Relaxed structures: P63/mmc Ti3Al(0001) on P41212 SiO2(101)

3 cells of Ti3Al(0001) on 2 of SiO2(101), with [01-10] along [1-1-1]; the film is strained by −0.4% and −1.8% in the plane and +0.6% along its normal. The learned potential PET-MAD placed the film on the substrate, for up to three pairs of terminations. DFT then relaxed up to 6 Å on each side of the interface, with the rest of the substrate held and the rest of the film rigid, and the same atoms of each slab alone.

The strained slab of P63/mmc Ti3Al(0001) alone (15 Al and 45 Ti atoms), relaxed in r2SCAN+rVV10:
60
Lattice="4.9536 8.4577 0 -4.9536 8.4577 0 0 0 22.4" pbc="T T F"
Al -1.582 2.727 6.515
Al -1.582 8.366 6.515
Al -1.582 14.004 6.515
Ti 0.88 4.178 6.624
Ti -1.511 5.547 6.6
Ti 0.88 6.915 6.624
Ti -4.074 6.997 6.624
Ti 3.442 8.366 6.6
Ti -4.074 9.734 6.624
Ti 0.88 9.816 6.624
Ti -1.512 11.185 6.6
Ti 0.88 12.553 6.624
Ti 2.537 6.939 8.845
Ti -2.418 6.973 8.845
Ti -2.417 9.758 8.845
Ti 2.535 9.792 8.845
Ti -2.418 12.611 8.845
Ti 2.537 12.577 8.845
Ti 0.006 2.727 8.855
Al 0.058 5.547 8.893
Al -4.895 8.366 8.893
Ti 0.006 8.365 8.855
Al 0.058 11.185 8.893
Ti 0.006 14.004 8.855
Al -1.586 2.727 11.198
Ti 0.883 4.158 11.199
Ti -1.538 5.548 11.2
Ti 0.89 6.934 11.2
Ti -4.071 6.977 11.199
Al -1.586 8.365 11.198
Ti 3.415 8.367 11.2
Ti -4.064 9.753 11.2
Ti 0.883 9.796 11.199
Ti -1.538 11.187 11.2
Ti 0.89 12.573 11.2
Al -1.586 14.003 11.198
Ti 0.021 2.724 13.549
Al 0.064 5.545 13.496
Al -4.89 8.364 13.496
Ti 0.02 8.363 13.549
Al 0.064 11.184 13.496
Ti 0.021 14.001 13.549
Ti -2.409 4.121 13.551
Ti 2.545 6.941 13.551
Ti -2.411 6.968 13.551
Ti -2.409 9.76 13.551
Ti 2.543 9.787 13.551
Ti -2.411 12.607 13.551
Ti 0.846 4.211 15.795
Ti -1.484 5.544 15.79
Ti 0.845 6.875 15.794
Ti -4.107 7.03 15.795
Ti 3.469 8.363 15.79
Ti -4.109 9.695 15.794
Ti 0.846 9.849 15.795
Ti -1.485 11.182 15.79
Ti 0.845 12.514 15.794
Al -1.589 2.723 15.895
Al -1.589 8.362 15.895
Al -1.589 14 15.895
